Crystal record: MgLu2TiO6 (P21/c)

The starting structure is a guess, made by putting other elements into another crystal's structure, and relaxing or resizing it with learned potentials.

Structure relaxed by HSE06 in our DFT code. Relaxed separately: r2SCAN (our DFT code), the machine-learned potential SevenNet-l3i5 and r2SCAN+rVV10 (our DFT code).

Computing times, on virtual CPUs of a shared AMD EPYC server
Method | k-points | One run
HSE06 (our DFT code) | 5×4×3 | 62 s on 4 CPUs
HSE06 (VASP) | 3×3×2 | not given
r2SCAN (our DFT code) | 5×4×3 | 87 s on 1 CPU
r2SCAN+rVV10 (our DFT code) | 5×4×3 | 54 s on 1 CPU
HSE03 (our DFT code) | 3×2×2 | 80 s on 1 CPU
SevenNet-l3i5 | n/a | under 1 s on 1 CPU
One run is the wall time to compute the 20-atom cell from scratch, at fixed geometry with those k-points, plus any analysis of its bands, orbitals and charges, which differs between methods. Semilocal runs correct the energies, forces and stresses of HSE06 (VASP) for a coarse k-mesh, and a single run's time leaves them out.

Property | Method and value
Band gap (eV) | HSE06 gives 5.09, r2SCAN gives 3.77, r2SCAN+rVV10 gives 3.78
Formation energy (eV/atom) | HSE06 gives −3.397, r2SCAN gives −3.563, SevenNet-l3i5 gives −3.316, r2SCAN+rVV10 gives −3.630
Volume per atom (Å³) | HSE06 gives 10.96, r2SCAN gives 10.94, SevenNet-l3i5 gives 11.13, r2SCAN+rVV10 gives 10.84
Bulk modulus (GPa) | SevenNet-l3i5 gives 166
Harmonic-mean electron mass (m_e) | r2SCAN gives 1.951, r2SCAN+rVV10 gives 1.890
Harmonic-mean hole mass (m_e) | r2SCAN gives 1.36, r2SCAN+rVV10 gives 1.35

In HSE06 the gap is indirect; the valence edge is mainly O p.

At 0 K, PBEsol in our DFT code finds no imaginary vibration at the zone centre.

data_MgLu2TiO6
_symmetry_space_group_name_H-M 'P21/c'
_symmetry_Int_Tables_number 14
_cell_length_a 5.216
_cell_length_b 5.532
_cell_length_c 9.183
_cell_angle_alpha 90
_cell_angle_beta 124.16
_cell_angle_gamma 90
loop_
_atom_site_label
_atom_site_fract_x
_atom_site_fract_y
_atom_site_fract_z
O1 0.8592 0.3127 0.0587
O2 0.2494 0.2964 0.4328
O3 0.6196 0.4513 0.2417
Mg1 0 0 0
Ti1 0.5 0 0.5
Lu1 0.2263 0.5682 0.2473

Lu has 8 O at 2.18 to 2.77 Å; Mg has 6 O at 2.06 to 2.09 Å; Ti has 6 O at 1.93 to 1.97 Å.